Relaxed structures from a DFT study of the coincidence interface of Al3Sc(111) with Si-terminated 3C-SiC(111)

They can include metastable forms and reference structures, such as a clean host or a free molecule. Learned potentials proposed many of the starting structures, and made any amorphous part.

A slab (Al63C52Sc21Si52), relaxed in r2SCAN with the first 26 atoms held:
188
Lattice="11.5584 0 0 -5.7792 10.0099 0 0 0 30.2812" pbc="T T F"
Si 3.109 0.765 23.652
Si 6.221 1.535 23.652
Si 9.333 2.305 23.652
Si 0.886 3.075 23.652
Si 3.998 3.845 23.652
Si 7.11 4.615 23.652
Si -1.336 5.385 23.652
Si 1.775 6.155 23.652
Si 4.887 6.925 23.652
Si -3.559 7.695 23.652
Si -0.447 8.465 23.652
Si 2.665 9.235 23.652
Si 5.776 10.005 23.652
C 4.887 0.251 24.281
C 7.999 1.021 24.281
C -0.447 1.791 24.281
C 2.665 2.561 24.281
C 5.776 3.331 24.281
C 8.888 4.101 24.281
C 0.442 4.871 24.281
C 3.554 5.641 24.281
C 6.666 6.411 24.281
C -1.781 7.181 24.281
C 1.331 7.951 24.281
C 4.443 8.721 24.281
C -4.004 9.491 24.281
Al 2.861 0.162 2.793
Al 8.644 0.157 2.772
Al -1.487 2.623 2.777
Al 1.44 2.619 2.796
Al 4.286 2.628 2.804
Al 7.21 2.627 2.793
Al -0.028 5.151 2.788
Al 5.748 5.153 2.802
Al -4.387 7.62 2.792
Al -1.456 7.625 2.772
Al 1.396 7.621 2.773
Al 4.336 7.615 2.785
Sc -0.026 0.125 2.934
Sc 5.75 0.128 2.917
Sc -2.919 5.137 2.942
Sc 2.862 5.134 2.965
Al 1.449 0.983 5.231
Al 4.277 0.99 5.22
Al 7.22 0.985 5.204
Al 10.061 0.98 5.205
Al 8.639 3.433 5.215
Al -1.446 5.979 5.226
Al 1.398 5.977 5.238
Al 7.164 5.983 5.243
Al -0.027 8.431 5.2
Al 5.752 8.433 5.232
Al 2.866 3.433 5.256
Sc -0.026 3.466 5.312
Al 4.339 5.983 5.258
Sc -2.92 8.466 5.299
Sc 2.866 8.466 5.277
Sc 5.749 3.477 5.357
Al -0.011 1.822 7.65
Sc 8.656 1.79 7.585
Sc -0.027 6.805 7.585
Al -4.348 9.294 7.641
Al -1.476 9.31 7.602
Al 1.426 9.303 7.591
Al 4.295 9.281 7.63
Sc 2.881 1.788 7.667
Al 5.754 1.809 7.66
Al -1.484 4.3 7.66
Al 1.461 4.303 7.702
Al 7.211 4.318 7.725
Al -2.928 6.778 7.665
Al 2.882 6.782 7.697
Sc 5.758 6.805 7.658
Al 4.287 4.321 7.79
Sc -0.029 0.118 9.93
Sc 5.699 0.069 9.93
Al -0.008 5.069 9.915
Al -1.507 7.645 9.907
Al 1.468 7.676 9.92
Al 8.598 0.128 9.953
Al -1.499 2.633 10.024
Al 1.463 2.653 10.046
Al 7.191 2.658 9.961
Al 2.871 0.119 10.065
Al -4.383 7.595 10.094
Al 4.309 7.637 10.073
Al 5.771 5.092 10.208
Sc -2.856 5.171 10.201
Al 4.342 2.666 10.292
Sc 2.806 5.212 10.489
Al 6.985 1.075 12.088
Al 0.015 6.773 12.085
Al 10.042 0.927 12.207
Al 1.422 1.003 12.26
Sc 0.024 3.586 12.409
Sc -2.767 8.284 12.403
Al 5.773 8.501 12.393
Al 8.512 3.327 12.458
Sc 2.745 8.459 12.456
Al 4.214 0.954 12.566
Al 7.091 5.866 12.658
Al 2.951 3.272 12.924
Al -1.907 5.571 13.567
Al 1.963 5.714 13.572
Al 4.64 6.366 13.56
Al 0.017 9.025 13.608
Sc 5.792 3.361 13.993
Sc 8.22 1.109 14.382
Al -0.372 1.657 14.468
Al -3.983 9.677 14.501
Si 6.202 1.544 16.138
Si 0.855 3.09 16.139
Si 3.937 3.87 16.081
Si 7.168 4.621 16.053
Si -1.365 5.409 16.069
Si 1.771 6.117 16.078
Si 4.895 6.868 16.058
Si -3.536 7.723 16.105
Si -0.421 8.506 16.069
Si 2.691 9.117 16.064
Si 3.105 0.801 16.185
Si 9.414 2.339 16.294
Si 5.757 9.975 16.297
C 4.881 0.272 16.739
C 8.018 1.013 16.73
C 2.638 2.587 16.722
C 5.753 3.361 16.661
C 0.408 4.873 16.706
C 3.54 5.632 16.738
C 6.698 6.413 16.675
C -1.766 7.22 16.692
C 1.332 7.916 16.713
C 4.455 8.662 16.739
C 8.912 4.122 16.758
C -0.414 1.785 16.895
C -4.007 9.492 16.85
Si 4.887 0.26 18.637
Si 8.004 1.01 18.626
Si 2.656 2.576 18.642
Si 5.77 3.351 18.597
Si 0.427 4.875 18.624
Si 3.549 5.638 18.626
Si 6.678 6.417 18.604
Si -1.774 7.198 18.612
Si 1.331 7.939 18.614
Si 4.441 8.694 18.649
Si -0.432 1.789 18.746
Si 8.89 4.117 18.65
Si -3.999 9.489 18.714
C 4.443 2.063 19.214
C 7.549 2.821 19.208
C 2.208 4.364 19.23
C 5.337 5.136 19.208
C -3.109 5.914 19.222
C -0.008 6.67 19.222
C 3.103 7.429 19.233
C -2.215 8.983 19.248
C 0.888 9.742 19.219
C 9.777 0.491 19.253
C 1.347 1.282 19.284
C -0.895 3.596 19.261
C 6.221 8.197 19.251
Si 4.447 2.057 21.133
Si 7.549 2.82 21.128
Si 2.216 4.363 21.139
Si 5.336 5.13 21.127
Si -3.115 5.906 21.135
Si -0.005 6.67 21.134
Si 3.105 7.434 21.14
Si 0.887 9.747 21.133
Si 9.772 0.5 21.154
Si 1.342 1.282 21.174
Si -0.895 3.597 21.159
Si 6.219 8.2 21.153
Si -2.216 8.978 21.151
C 3.121 0.768 21.726
C 6.221 1.536 21.711
C 9.328 2.305 21.717
C 0.886 3.08 21.73
C 3.999 3.85 21.711
C 7.111 4.618 21.711
C -1.339 5.393 21.722
C 1.771 6.155 21.718
C 4.884 6.92 21.72
C -3.557 7.698 21.723
C -0.442 8.465 21.72
C 2.66 9.229 21.723
C 5.778 10.002 21.726

A slab (Al48C52Sc16Si52), relaxed in r2SCAN with the first 26 atoms held:
168
Lattice="11.5584 0 0 -5.7792 10.0099 0 0 0 30.2812" pbc="T T F"
Si 3.125 0.759 23.652
Si 6.236 1.529 23.652
Si 9.348 2.299 23.652
Si 0.902 3.069 23.652
Si 4.014 3.839 23.652
Si 7.126 4.609 23.652
Si -1.321 5.379 23.652
Si 1.791 6.149 23.652
Si 4.903 6.919 23.652
Si -3.544 7.689 23.652
Si -0.432 8.459 23.652
Si 2.68 9.229 23.652
Si -5.767 9.999 23.652
C 9.793 0.502 24.281
C 1.346 1.272 24.281
C 4.458 2.042 24.281
C 7.57 2.812 24.281
C -0.876 3.582 24.281
C 2.235 4.352 24.281
C 5.347 5.122 24.281
C -3.099 5.892 24.281
C 0.013 6.662 24.281
C 3.125 7.432 24.281
C 6.236 8.202 24.281
C -2.21 8.972 24.281
C 0.902 9.742 24.281
Al 0.686 2.326 6.399
Al 6.455 2.32 6.405
Al -0.745 4.794 6.405
Al 2.11 4.796 6.424
Al 5.026 4.792 6.424
Al 7.876 4.794 6.399
Al -2.215 7.331 6.411
Al 3.571 7.319 6.424
Al -3.629 9.797 6.411
Al -0.786 9.788 6.411
Al 2.144 9.787 6.399
Al 4.997 9.792 6.405
Sc 9.348 2.299 6.496
Sc 3.571 2.294 6.563
Sc 0.674 7.305 6.563
Sc 6.462 7.308 6.563
Al 9.358 0.594 8.801
Al 7.867 3.143 8.801
Al -0.739 3.159 8.801
Al 2.094 3.162 8.847
Al 6.449 5.595 8.847
Al 2.164 8.15 8.847
Sc 0.706 0.633 8.934
Al 3.574 0.599 8.859
Sc 6.447 0.607 8.934
Al 5.033 3.139 8.863
Al 0.675 5.616 8.863
Sc -2.225 5.657 8.934
Al -0.795 8.15 8.859
Al -3.63 8.158 8.859
Al 4.999 8.152 8.863
Sc 3.569 5.636 8.976
Al 7.909 1.425 11.182
Al -0.733 1.489 11.182
Al -2.247 3.983 11.182
Al 5.023 1.434 11.302
Al 2.154 1.504 11.317
Sc 6.435 3.911 11.256
Sc 0.643 4.016 11.256
Al 3.566 3.962 11.319
Al -3.704 6.476 11.317
Al -0.797 6.477 11.302
Al 2.121 6.475 11.319
Al 5.02 6.47 11.319
Al 0.699 8.926 11.317
Al -5.077 8.996 11.302
Sc -2.21 8.972 11.256
Sc 3.629 8.98 11.256
Sc 9.348 2.299 13.389
Al 6.53 2.156 13.621
Al -0.925 4.811 13.621
Al -2.327 7.305 13.649
Al -0.708 9.705 13.649
Al -3.596 9.907 13.649
Al 5.102 9.94 13.621
Al 0.677 2.437 13.676
Al 7.785 4.73 13.676
Al 2.128 4.834 13.672
Al 4.984 4.788 13.672
Al 3.596 7.285 13.672
Al 2.245 9.739 13.676
Sc 3.678 2.291 13.752
Sc 0.619 7.214 13.752
Sc 6.411 7.402 13.752
Si 3.049 0.708 16.113
Si 6.233 1.583 16.122
Si 9.348 2.299 16.087
Si 0.889 3.024 16.131
Si 4.016 3.873 16.125
Si 7.17 4.62 16.131
Si -1.272 5.355 16.122
Si 1.819 6.13 16.125
Si 4.872 6.904 16.125
Si -3.462 7.649 16.113
Si -0.438 8.55 16.113
Si 2.648 9.262 16.131
Si 5.747 9.969 16.122
C 4.411 2.043 16.667
C 2.236 4.342 16.74
C 5.356 5.128 16.74
C 0.037 6.703 16.667
C 3.116 7.437 16.74
C 6.26 8.161 16.667
C -2.21 8.972 16.748
C 9.777 0.485 16.776
C 1.308 1.227 16.756
C 7.563 2.834 16.776
C -0.854 3.577 16.776
C -3.04 5.882 16.756
C 0.881 9.798 16.756
Si 1.323 1.253 18.648
Si 4.429 2.045 18.621
Si 2.231 4.354 18.645
Si 5.348 5.117 18.645
Si -3.071 5.882 18.648
Si 0.029 6.686 18.621
Si 3.128 7.435 18.645
Si 6.249 8.176 18.621
Si -2.21 8.972 18.648
Si 0.897 9.771 18.648
Si 9.79 0.499 18.652
Si 7.569 2.816 18.652
Si -0.872 3.582 18.652
C 4.89 0.258 19.229
C 2.663 2.55 19.225
C 5.774 3.319 19.228
C 0.461 4.884 19.228
C 3.569 5.636 19.235
C 6.695 6.394 19.225
C -1.749 7.181 19.229
C 1.35 7.963 19.225
C 4.472 8.703 19.228
C -3.992 9.468 19.229
C 8.013 1.022 19.251
C -0.436 1.781 19.251
C 8.91 4.094 19.251
Si 4.896 0.253 21.143
Si 2.673 2.554 21.14
Si 5.782 3.322 21.141
Si 0.459 4.876 21.141
Si 3.569 5.636 21.144
Si 6.686 6.401 21.14
Si -1.756 7.177 21.143
Si 1.348 7.952 21.14
Si 4.467 8.709 21.141
Si -3.991 9.476 21.143
Si 8.015 1.017 21.15
Si -0.433 1.785 21.15
Si 8.905 4.095 21.15
C 3.118 0.757 21.716
C 6.232 1.529 21.721
C 9.348 2.299 21.727
C 0.9 3.074 21.716
C 4.007 3.837 21.719
C 7.122 4.604 21.716
C -1.319 5.382 21.721
C 1.793 6.156 21.719
C 4.908 6.914 21.719
C -3.539 7.684 21.716
C -0.43 8.465 21.716
C 2.686 9.228 21.716
C -5.765 9.995 21.721

A slab (Al48C52Sc16Si52), relaxed in r2SCAN with the first 26 atoms held:
168
Lattice="11.5584 0 0 -5.7792 10.0099 0 0 0 30.2812" pbc="T T F"
Si 3.104 0.768 23.652
Si 6.215 1.538 23.652
Si 9.327 2.308 23.652
Si 0.881 3.078 23.652
Si 3.993 3.848 23.652
Si 7.105 4.618 23.652
Si -1.342 5.388 23.652
Si 1.77 6.158 23.652
Si 4.882 6.928 23.652
Si -3.565 7.698 23.652
Si -0.453 8.468 23.652
Si 2.659 9.238 23.652
Si 5.771 10.008 23.652
C 4.882 0.255 24.281
C 7.994 1.025 24.281
C -0.453 1.795 24.281
C 2.659 2.565 24.281
C 5.771 3.335 24.281
C 8.883 4.105 24.281
C 0.436 4.875 24.281
C 3.548 5.645 24.281
C 6.66 6.415 24.281
C -1.787 7.185 24.281
C 1.325 7.955 24.281
C 4.437 8.724 24.281
C -4.009 9.494 24.281
Al 0.887 1.425 6.386
Al 6.663 1.432 6.397
Al -0.554 3.899 6.386
Al 2.309 3.91 6.386
Al 5.239 3.908 6.407
Al 8.08 3.897 6.406
Al -2.017 6.438 6.407
Al 3.77 6.443 6.406
Al -3.428 8.903 6.406
Al -0.585 8.908 6.397
Al 2.344 8.904 6.397
Al 5.199 8.898 6.407
Sc 3.78 1.409 6.518
Sc 9.545 1.401 6.518
Sc 0.876 6.423 6.518
Sc 6.66 6.415 6.576
Al -0.539 2.256 8.796
Al 2.302 2.259 8.796
Al 5.235 2.263 8.841
Al 8.068 2.261 8.825
Al 0.879 4.719 8.796
Al -0.59 7.256 8.841
Al 2.359 7.272 8.825
Al -2.005 9.711 8.825
Al 3.777 9.725 8.841
Sc -2.025 4.739 8.94
Al 6.654 4.718 8.865
Sc 3.772 4.764 8.94
Al -3.426 7.257 8.865
Al 5.194 7.268 8.865
Sc -4.884 9.741 8.94
Sc 0.881 9.751 8.931
Al 2.34 0.573 11.25
Sc 0.881 3.078 11.157
Al 9.54 3.066 11.25
Al 2.32 5.595 11.25
Al 5.214 0.574 11.254
Al 8.105 0.577 11.254
Al 11.042 0.579 11.265
Al 3.744 3.117 11.265
Sc 6.623 3.082 11.266
Al -0.585 5.537 11.265
Al 5.219 5.628 11.331
Al 8.061 5.56 11.331
Sc -1.994 8.049 11.266
Al 0.883 8.082 11.254
Sc 3.793 8.113 11.266
Al 6.7 8.056 11.331
Sc 3.772 1.447 13.557
Al 6.63 1.428 13.624
Sc 9.581 1.39 13.557
Sc 0.848 6.397 13.557
Al -0.565 8.881 13.624
Al 2.357 8.934 13.624
Al 0.946 1.492 13.65
Al -0.525 3.815 13.65
Al 8.075 3.848 13.712
Al 2.222 3.927 13.65
Al 5.08 3.981 13.657
Al -2.001 6.263 13.657
Al 3.73 6.472 13.712
Al -3.383 8.923 13.712
Al 5.343 9 13.657
Sc 6.66 6.415 13.895
Si 3.07 0.737 16.115
Si 6.207 1.519 16.136
Si 9.317 2.353 16.115
Si 0.881 3.078 16.098
Si 4.018 3.805 16.126
Si 7.127 4.572 16.102
Si -1.317 5.431 16.126
Si 1.814 6.144 16.115
Si 4.831 6.931 16.102
Si -3.536 7.74 16.102
Si -0.432 8.47 16.136
Si 2.646 9.255 16.136
Si 5.721 10.008 16.126
C 6.66 6.415 16.604
C -0.46 1.799 16.746
C 2.658 2.557 16.746
C 5.793 3.317 16.749
C 8.906 4.14 16.744
C 0.443 4.878 16.746
C 3.567 5.607 16.744
C -1.782 7.213 16.749
C 4.411 8.714 16.749
C -4.051 9.497 16.744
C 4.877 0.245 16.756
C 7.988 1.034 16.756
C 1.336 7.955 16.756
Si 4.879 0.255 18.649
Si 7.995 1.026 18.649
Si -0.455 1.795 18.645
Si 2.66 2.562 18.645
Si 5.783 3.328 18.647
Si 8.893 4.116 18.642
Si 0.438 4.877 18.645
Si 3.553 5.63 18.642
Si 6.66 6.415 18.598
Si -1.787 7.198 18.647
Si 1.326 7.952 18.649
Si 4.426 8.717 18.647
Si -4.024 9.497 18.642
C 9.772 0.507 19.241
C 1.323 1.281 19.239
C 4.441 2.053 19.241
C 7.56 2.827 19.239
C -0.896 3.594 19.239
C 2.216 4.359 19.239
C 5.339 5.132 19.218
C -3.128 5.912 19.218
C -0.012 6.673 19.241
C 3.103 7.429 19.239
C 6.21 8.199 19.218
C -2.242 8.988 19.239
C 0.881 9.751 19.245
Si 9.773 0.508 21.145
Si 1.324 1.281 21.145
Si 4.44 2.054 21.145
Si 7.555 2.824 21.145
Si -0.897 3.592 21.145
Si 2.215 4.361 21.145
Si 5.334 5.134 21.136
Si -3.127 5.906 21.136
Si -0.012 6.672 21.145
Si 3.103 7.435 21.145
Si 6.214 8.203 21.136
Si -2.236 8.985 21.145
Si 0.881 9.751 21.148
C 3.103 0.771 21.722
C 6.219 1.54 21.722
C 9.33 2.307 21.722
C 0.881 3.078 21.722
C 3.997 3.852 21.716
C 7.107 4.62 21.718
C -1.348 5.39 21.716
C 1.767 6.156 21.722
C 4.883 6.925 21.718
C -3.568 7.699 21.718
C -0.457 8.469 21.722
C 2.66 9.234 21.722
C 5.772 10.002 21.716

A slab (Al60C52Sc20Si52), relaxed in r2SCAN with the first 26 atoms held:
184
Lattice="11.5584 0 0 -5.7792 10.0099 0 0 0 30.2812" pbc="T T F"
Si 3.108 0.765 23.652
Si 6.22 1.535 23.652
Si 9.332 2.305 23.652
Si 0.886 3.075 23.652
Si 3.997 3.845 23.652
Si 7.109 4.615 23.652
Si -1.337 5.385 23.652
Si 1.775 6.155 23.652
Si 4.887 6.925 23.652
Si -3.56 7.695 23.652
Si -0.448 8.465 23.652
Si 2.664 9.235 23.652
Si 5.776 10.005 23.652
C 4.887 0.251 24.281
C 7.998 1.021 24.281
C -0.448 1.791 24.281
C 2.664 2.561 24.281
C 5.776 3.331 24.281
C 8.888 4.101 24.281
C 0.441 4.871 24.281
C 3.553 5.641 24.281
C 6.665 6.411 24.281
C -1.782 7.181 24.281
C 1.33 7.951 24.281
C 4.442 8.721 24.281
C -4.005 9.491 24.281
Al 9.999 1.3 4.05
Al 2.794 3.77 4.05
Al 5.643 3.767 4.042
Al 8.577 3.769 4.042
Al 7.108 6.309 4.042
Al -3.023 8.775 4.05
Al 4.219 1.292 4.053
Al -0.126 3.773 4.053
Al 1.331 6.304 4.056
Al -0.097 8.775 4.056
Al 2.757 8.776 4.056
Al 5.677 8.779 4.053
Sc 1.33 1.278 4.201
Sc 7.108 1.276 4.197
Sc -1.557 6.283 4.197
Sc 4.218 6.285 4.197
Al -0.137 2.129 6.494
Al 2.801 2.123 6.494
Al 5.644 2.12 6.493
Al 8.582 2.127 6.489
Al -1.556 4.594 6.493
Al 4.219 4.583 6.489
Sc 7.109 4.615 6.532
Al -3.031 7.134 6.489
Al -0.09 7.133 6.5
Al 2.749 7.131 6.5
Al 5.681 7.131 6.493
Al -4.452 9.592 6.494
Al 1.332 9.591 6.5
Sc 1.332 4.615 6.572
Sc -1.561 9.618 6.572
Sc 4.218 9.622 6.572
Al -0.12 0.441 8.911
Al 2.78 0.441 8.911
Al 5.675 0.444 8.907
Al 8.572 0.437 8.92
Sc -1.539 2.948 8.92
Sc 4.211 2.928 8.92
Al 7.119 2.945 8.871
Al 1.33 2.953 8.911
Al 2.76 5.436 8.92
Al 5.658 5.441 8.871
Al -3.008 5.458 8.871
Al -0.12 5.458 8.907
Al 4.215 7.943 8.907
Sc -4.46 7.968 8.92
Al -1.563 7.971 8.92
Sc 1.33 7.951 8.948
Sc 1.33 1.278 11.24
Al 5.663 3.749 11.206
Al 8.582 3.795 11.206
Al 7.082 6.3 11.206
Al 4.237 1.27 11.321
Sc 7.166 1.28 11.271
Al 10.033 1.264 11.307
Al -0.116 3.8 11.321
Al 2.746 3.759 11.307
Sc 4.193 6.233 11.271
Sc -1.59 6.331 11.271
Al 1.31 6.263 11.306
Al -3.009 8.822 11.307
Al -0.122 8.813 11.306
Al 2.802 8.778 11.306
Al 5.649 8.775 11.321
Sc 7.109 4.615 13.405
Al 5.794 2.118 13.647
Al -1.629 4.724 13.647
Al 5.605 7.003 13.647
Al -0.079 2.128 13.65
Al 2.77 2.073 13.65
Al 8.671 2.189 13.655
Al 4.228 4.476 13.655
Sc 1.233 4.642 13.745
Al 2.709 7.038 13.658
Al -3.129 7.18 13.655
Al -0.15 7.214 13.658
Sc 4.245 9.522 13.745
Al -4.481 9.643 13.65
Al 1.432 9.602 13.658
Sc -1.487 9.69 13.745
Si 0.025 0.017 16.114
Si 3.075 0.779 16.114
Si 6.165 1.564 16.12
Si 9.287 2.298 16.143
Si 0.89 3.039 16.114
Si 4.014 3.887 16.143
Si 7.109 4.615 16.088
Si -1.335 5.323 16.12
Si 1.854 6.203 16.113
Si 4.939 6.958 16.12
Si -3.532 7.659 16.143
Si -0.446 8.372 16.113
Si 2.582 9.279 16.113
C 4.858 0.211 16.665
C -0.459 1.793 16.734
C 2.67 2.571 16.734
C 0.49 4.867 16.665
C 1.33 7.951 16.741
C 4.421 8.766 16.665
C -4 9.481 16.734
C 7.94 1.035 16.755
C 5.748 3.339 16.781
C 8.895 4.074 16.781
C 3.594 5.685 16.755
C 6.685 6.431 16.781
C -1.764 7.124 16.755
Si 4.868 0.228 18.619
Si -0.45 1.799 18.642
Si 2.671 2.56 18.642
Si 0.471 4.867 18.619
Si 1.33 7.951 18.644
Si 4.431 8.75 18.619
Si -4.01 9.486 18.642
Si 7.97 1.034 18.651
Si 5.769 3.333 18.656
Si 8.889 4.094 18.656
Si 3.578 5.66 18.651
Si 6.67 6.417 18.656
Si -1.778 7.151 18.651
C 9.763 0.521 19.224
C 1.33 1.278 19.228
C 4.438 2.029 19.229
C -0.874 3.594 19.229
C 2.237 4.363 19.224
C 0.01 6.655 19.225
C 3.113 7.456 19.225
C 6.206 8.221 19.229
C -2.231 8.96 19.224
C 0.868 9.743 19.225
C 7.546 2.82 19.253
C 5.337 5.134 19.253
C -3.113 5.89 19.253
Si 9.772 0.514 21.14
Si 1.33 1.278 21.141
Si 4.44 2.037 21.142
Si -0.882 3.592 21.142
Si 2.226 4.36 21.14
Si 0.003 6.661 21.142
Si 3.111 7.448 21.142
Si 6.212 8.216 21.142
Si -2.229 8.971 21.14
Si 0.876 9.746 21.142
Si 7.551 2.819 21.152
Si 5.333 5.13 21.152
Si -3.115 5.896 21.152
C 11.55 0 21.717
C 3.106 0.758 21.717
C 6.217 1.531 21.72
C 9.335 2.31 21.716
C 0.893 3.076 21.717
C 4 3.84 21.716
C 7.109 4.615 21.728
C -1.332 5.384 21.72
C 1.781 6.157 21.714
C 4.884 6.929 21.72
C -3.566 7.695 21.716
C -0.45 8.458 21.714
C 2.659 9.24 21.714

A slab (Al60C52Sc20Si52), relaxed in r2SCAN with the first 26 atoms held:
184
Lattice="11.5584 0 0 -5.7792 10.0099 0 0 0 30.2812" pbc="T T F"
Si 0 0 23.652
Si 3.112 0.77 23.652
Si 6.224 1.54 23.652
Si 9.336 2.31 23.652
Si 0.889 3.08 23.652
Si 4.001 3.85 23.652
Si 7.113 4.62 23.652
Si -1.334 5.39 23.652
Si 1.778 6.16 23.652
Si 4.89 6.93 23.652
Si -3.556 7.7 23.652
Si -0.445 8.47 23.652
Si 2.667 9.24 23.652
C 4.89 0.257 24.281
C 8.002 1.027 24.281
C -0.445 1.797 24.281
C 2.667 2.567 24.281
C 5.779 3.337 24.281
C 8.891 4.107 24.281
C 0.445 4.877 24.281
C 3.556 5.647 24.281
C 6.668 6.417 24.281
C -1.778 7.187 24.281
C 1.334 7.957 24.281
C 4.446 8.727 24.281
C -4.001 9.497 24.281
Al 4.419 2.062 4.088
Al 10.195 2.067 4.07
Al 0.063 4.537 4.067
Al 2.996 4.531 4.077
Al 5.847 4.54 4.084
Al 8.769 4.541 4.08
Al 1.521 7.075 4.074
Al 7.305 7.073 4.084
Al -2.818 9.549 4.083
Al 0.095 9.545 4.085
Al 2.949 9.548 4.071
Al 5.879 9.544 4.074
Sc 1.525 2.045 4.22
Sc 7.309 2.045 4.228
Sc -1.362 7.051 4.228
Sc 4.415 7.055 4.214
Al 7.305 0.347 6.523
Al 1.535 0.36 6.525
Al 0.063 2.891 6.515
Al 3 2.888 6.516
Al 5.843 2.894 6.527
Al 8.776 2.898 6.521
Al 4.423 5.348 6.509
Al -1.368 5.351 6.52
Al -2.833 7.901 6.524
Al 0.102 7.898 6.526
Al 2.946 7.898 6.511
Al 5.889 7.9 6.514
Sc 4.423 0.379 6.619
Sc 10.194 0.383 6.579
Sc 1.524 5.376 6.576
Sc 7.31 5.383 6.616
Al 0.093 1.213 8.918
Al 2.991 1.215 8.948
Al 8.759 1.209 8.935
Al 1.537 3.707 8.923
Al -2.814 6.224 8.945
Al 0.07 6.211 8.916
Al 2.964 6.201 8.894
Al 5.856 6.222 8.918
Al 4.418 8.739 8.899
Al 5.861 1.213 8.963
Sc -1.366 3.711 8.95
Sc 4.437 3.71 8.95
Al 7.308 3.72 8.963
Sc -4.244 8.73 8.958
Al -1.368 8.725 8.955
Sc 1.519 8.713 8.958
Sc 4.35 7.091 11.193
Sc 1.56 2.032 11.294
Sc 7.349 2.012 11.287
Al 10.217 2.023 11.308
Al 0.084 4.529 11.3
Al 3.021 4.537 11.299
Al 8.713 4.547 11.342
Al 1.503 7.021 11.261
Al 7.239 7.035 11.332
Sc -1.379 7.051 11.285
Al 2.967 9.547 11.315
Al 5.871 9.551 11.311
Al 4.495 2.072 11.442
Al 5.864 4.56 11.427
Al -2.795 9.571 11.366
Al 0.066 9.552 11.376
Sc 10.232 0.342 13.639
Al 0.207 2.838 13.643
Al 8.854 2.86 13.642
Al -1.398 5.375 13.635
Sc 1.508 5.353 13.568
Al 7.357 5.423 13.624
Al 4.438 5.494 13.586
Al 2.919 7.833 13.641
Al 5.761 7.819 13.641
Al 7.322 0.399 13.678
Al 3.101 2.886 13.653
Al -2.95 7.829 13.676
Al 0.086 7.834 13.658
Al 1.533 0.354 13.753
Sc 4.472 0.292 13.884
Sc 5.913 3.11 14.098
Si 0.019 0.008 16.129
Si 2.999 0.794 16.127
Si 6.235 1.435 16.131
Si 9.323 2.304 16.125
Si 0.844 3.124 16.124
Si 3.951 3.853 16.087
Si 7.17 4.645 16.13
Si -1.321 5.399 16.144
Si 1.821 6.227 16.112
Si 4.95 6.933 16.099
Si -0.435 8.422 16.121
Si 2.697 9.243 16.131
Si -3.517 7.708 16.156
C 5.785 3.312 16.622
C 4.841 0.223 16.664
C 2.619 2.586 16.741
C 0.453 4.913 16.745
C 3.591 5.656 16.731
C 6.709 6.419 16.748
C 4.466 8.721 16.744
C 8.007 1.009 16.762
C -0.46 1.808 16.756
C 8.909 4.108 16.754
C -1.758 7.178 16.77
C 1.355 7.993 16.754
C -4.018 9.484 16.78
Si 4.866 0.246 18.617
Si 2.649 2.577 18.64
Si 5.781 3.329 18.589
Si 8.9 4.109 18.65
Si 0.455 4.893 18.646
Si 3.572 5.648 18.633
Si 6.682 6.415 18.647
Si 1.342 7.969 18.649
Si 8.002 1.021 18.656
Si -0.452 1.801 18.653
Si -1.767 7.184 18.661
Si 4.451 8.725 18.651
Si -4.011 9.492 18.665
C 9.779 0.511 19.245
C 1.328 1.285 19.242
C 4.441 2.052 19.193
C 7.553 2.824 19.217
C -0.883 3.601 19.241
C 2.229 4.373 19.235
C 5.348 5.121 19.214
C -3.103 5.903 19.246
C 0.012 6.683 19.245
C 3.118 7.444 19.235
C 6.224 8.207 19.248
C -2.226 8.982 19.238
C 0.873 9.76 19.227
Si 9.779 0.513 21.149
Si 1.332 1.286 21.148
Si 4.448 2.055 21.126
Si 7.552 2.826 21.136
Si -0.886 3.597 21.148
Si 2.227 4.367 21.143
Si 5.34 5.125 21.134
Si 3.115 7.442 21.144
Si -2.221 8.986 21.147
Si 0.881 9.758 21.142
Si -3.108 5.904 21.15
Si 0.006 6.677 21.15
Si 6.223 8.209 21.152
C 0 -0.001 21.723
C 3.115 0.774 21.713
C 6.221 1.543 21.713
C 9.333 2.313 21.715
C 0.892 3.083 21.721
C 4.005 3.847 21.711
C 7.115 4.619 21.718
C -1.329 5.393 21.723
C 1.782 6.161 21.722
C 4.892 6.923 21.717
C -3.554 7.701 21.721
C -0.445 8.473 21.722
C 2.663 9.24 21.716
